Relaxed structures: Fm-3m NaF(100) on I41/a CaWO4(001)

5 cells of NaF(100) on 2 of CaWO4(001), with [031] along [110]; the film is strained by +2.7% and +2.7% in the plane and −0.8% along its normal. The learned potential PET-MAD placed the film on the substrate, for up to three pairs of terminations. DFT then relaxed up to 6 Å on each side of the interface, with the rest of the substrate held and the rest of the film rigid, and the same atoms of each slab alone.

The interface (14 Ca, 40 F, 40 Na, 56 O and 14 W atoms), relaxed in r2SCAN+rVV10:
164
Lattice="5.2217 5.2217 0 -5.2217 5.2217 0 0 0 50.4" pbc="T T F"
O -0.893 1.166 6.785
O 0.888 4.069 6.785
O -0.893 6.388 6.785
O 0.888 9.291 6.785
W -0.005 0.004 7.77
Ca 2.607 2.612 7.794
W -0.005 5.226 7.77
Ca 2.607 7.833 7.794
O -1.293 4.314 8.669
O 3.929 4.314 8.669
O -3.935 6.133 8.672
O 1.287 6.133 8.672
O -1.254 1.751 9.583
O 1.252 3.473 9.586
O -1.254 6.973 9.583
O 1.252 8.695 9.586
W -0.001 2.611 10.532
Ca -2.612 5.222 10.524
Ca 2.609 5.222 10.524
W -0.001 7.832 10.532
O 0.816 1.363 11.511
O -0.818 3.86 11.512
O 0.816 6.584 11.511
O -0.818 9.082 11.512
O -3.429 3.871 12.397
O 1.793 3.87 12.397
O -1.793 6.573 12.397
O 3.429 6.573 12.397
Ca 0 0 13.375
W -2.611 2.611 13.375
W 2.611 2.611 13.375
Ca 0 5.222 13.375
O 1.351 1.793 14.352
O -1.351 3.429 14.352
O 1.351 7.014 14.352
O -1.351 8.651 14.352
O -3.871 4.404 15.211
O 1.351 4.404 15.211
O -1.351 6.04 15.211
O 3.87 6.04 15.211
Ca 0 2.611 16.189
W -2.611 5.222 16.189
W 2.611 5.222 16.189
Ca 0 7.833 16.189
O -1.793 3.962 17.167
O 3.429 3.962 17.167
O -3.429 6.481 17.167
O 1.793 6.481 17.167
O -0.818 1.26 18.026
O 0.818 3.962 18.026
O -0.818 6.481 18.026
O 0.818 9.184 18.026
W 0 0 19.004
Ca -2.611 2.611 19.004
Ca 2.611 2.611 19.004
W 0 5.222 19.004
O -1.26 4.404 19.982
O 3.962 4.403 19.982
O -3.962 6.04 19.982
O 1.26 6.04 19.982
O -1.226 1.787 20.823
O 1.229 3.436 20.828
O -1.222 6.988 20.866
O 1.223 8.678 20.875
W 0 2.611 21.83
Ca 2.612 5.227 21.779
Ca -2.61 5.224 21.86
W -0.003 7.833 21.861
O 0.898 1.394 22.795
O -0.889 3.835 22.794
O 0.936 6.647 22.83
O -0.912 9.047 22.824
O 1.695 4.009 23.577
O 3.537 6.445 23.563
O -3.515 3.886 23.75
O -1.662 6.6 23.691
W 2.753 2.837 24.454
W 2.501 7.62 24.465
Ca -0.184 5.09 24.732
Ca -5.032 5.384 24.744
O 1.593 2.09 25.547
O 1.388 6.734 25.517
O -1.368 8.953 25.511
O -1.526 3.092 25.558
F -0.829 5.197 26.931
F -4.486 5.346 27.017
Na -0.022 2.573 27.432
Na -3.242 3.487 27.573
Na -2.067 6.992 27.56
Na 3.995 4.587 27.745
Na 1.126 5.895 27.745
F 1.908 3.72 27.85
F 3.211 6.758 27.873
F -0.042 7.856 27.94
F -0.045 2.623 29.939
F -3.127 3.73 29.912
F -2.189 6.74 29.904
Na 2.018 3.666 30.02
Na -1.056 4.723 29.971
F 4.136 4.703 30.043
Na -4.264 5.741 29.956
F 0.982 5.765 30.042
Na 3.105 6.805 30.031
Na -0.05 7.847 30.062
Na -3.175 3.683 32.244
F -1.092 4.714 32.249
F -4.229 5.758 32.245
Na -2.147 6.79 32.241
Na -0.048 2.624 32.25
F 2.04 3.655 32.273
Na 4.124 4.717 32.282
Na 0.999 5.755 32.282
F 3.083 6.817 32.276
F -0.05 7.846 32.282
F -0.05 2.625 34.533
F -3.183 3.67 34.533
Na 2.039 3.67 34.533
Na -1.094 4.714 34.533
F 4.128 4.714 34.533
Na -4.227 5.758 34.533
F 0.995 5.758 34.533
F -2.138 6.803 34.533
Na 3.083 6.803 34.533
Na -0.05 7.847 34.533
Na -0.05 2.625 36.789
Na -3.183 3.67 36.789
F 2.039 3.67 36.789
F -1.094 4.714 36.789
Na 4.128 4.714 36.789
F -4.227 5.758 36.789
Na 0.995 5.758 36.789
Na -2.138 6.803 36.789
F 3.083 6.803 36.789
F -0.05 7.847 36.789
F -0.05 2.625 39.045
F -3.183 3.67 39.045
Na 2.039 3.67 39.045
Na -1.094 4.714 39.045
F 4.128 4.714 39.045
Na -4.227 5.758 39.045
F 0.995 5.758 39.045
F -2.138 6.803 39.045
Na 3.083 6.803 39.045
Na -0.05 7.847 39.045
Na -0.044 2.629 41.318
Na -3.177 3.673 41.318
F 2.044 3.673 41.314
F -1.089 4.717 41.314
Na 4.134 4.718 41.318
F -4.221 5.762 41.314
Na 1.001 5.762 41.318
Na -2.132 6.806 41.318
F 3.089 6.806 41.314
F -0.044 7.85 41.314
F -0.05 2.624 43.605
F -3.183 3.668 43.605
Na 2.038 3.668 43.574
Na -1.095 4.712 43.574
F 4.128 4.712 43.605
Na -4.228 5.757 43.574
F 0.995 5.757 43.605
F -2.138 6.801 43.605
Na 3.083 6.801 43.574
Na -0.05 7.845 43.574

The strained slab of Fm-3m NaF(100) alone (40 F and 40 Na atoms), relaxed in r2SCAN+rVV10:
80
Lattice="5.2217 5.2217 0 -5.2217 5.2217 0 0 0 30.24" pbc="T T F"
Na -0.053 2.627 7.201
Na -3.186 3.674 7.201
F 2.036 3.672 7.183
F -1.097 4.716 7.183
Na 4.122 4.713 7.2
F -4.229 5.76 7.183
Na 0.993 5.763 7.2
Na -2.142 6.803 7.201
F 3.081 6.805 7.183
F -0.053 7.849 7.182
F -0.052 2.628 9.463
F -3.185 3.673 9.463
Na 2.035 3.672 9.459
Na -1.097 4.716 9.459
F 4.125 4.716 9.463
Na -4.23 5.761 9.459
F 0.992 5.761 9.463
F -2.141 6.806 9.463
Na 3.081 6.806 9.459
Na -0.053 7.849 9.46
Na -0.052 2.629 11.733
Na -3.185 3.673 11.733
F 2.037 3.673 11.732
F -1.096 4.718 11.732
Na 4.125 4.718 11.732
F -4.229 5.762 11.732
Na 0.993 5.762 11.732
Na -2.14 6.806 11.733
F 3.082 6.806 11.732
F -0.051 7.851 11.733
F -0.051 2.63 14.002
F -3.184 3.674 14.002
Na 2.038 3.674 14.002
Na -1.095 4.719 14.002
F 4.127 4.718 14.002
Na -4.228 5.763 14.002
F 0.994 5.763 14.002
F -2.139 6.807 14.002
Na 3.082 6.807 14.002
Na -0.051 7.852 14.002
Na -0.051 2.63 16.258
Na -3.184 3.674 16.258
F 2.038 3.674 16.258
F -1.095 4.719 16.258
Na 4.127 4.718 16.258
F -4.228 5.763 16.258
Na 0.994 5.763 16.258
Na -2.139 6.807 16.258
F 3.082 6.807 16.258
F -0.051 7.852 16.258
F -0.051 2.63 18.514
F -3.184 3.674 18.514
Na 2.038 3.674 18.514
Na -1.095 4.719 18.514
F 4.127 4.718 18.514
Na -4.228 5.763 18.514
F 0.994 5.763 18.514
F -2.139 6.807 18.514
Na 3.082 6.807 18.514
Na -0.051 7.852 18.514
Na -0.045 2.634 20.788
Na -3.178 3.678 20.788
F 2.043 3.677 20.784
F -1.09 4.722 20.784
Na 4.132 4.722 20.788
F -4.223 5.766 20.784
Na 0.999 5.766 20.788
Na -2.134 6.811 20.788
F 3.088 6.81 20.784
F -0.045 7.855 20.784
Na 2.037 3.672 23.044
Na -1.096 4.717 23.044
Na -4.229 5.761 23.044
Na 3.081 6.805 23.044
Na -0.052 7.85 23.044
F -0.051 2.628 23.075
F -3.184 3.673 23.075
F 4.127 4.717 23.075
F 0.994 5.761 23.075
F -2.139 6.806 23.075
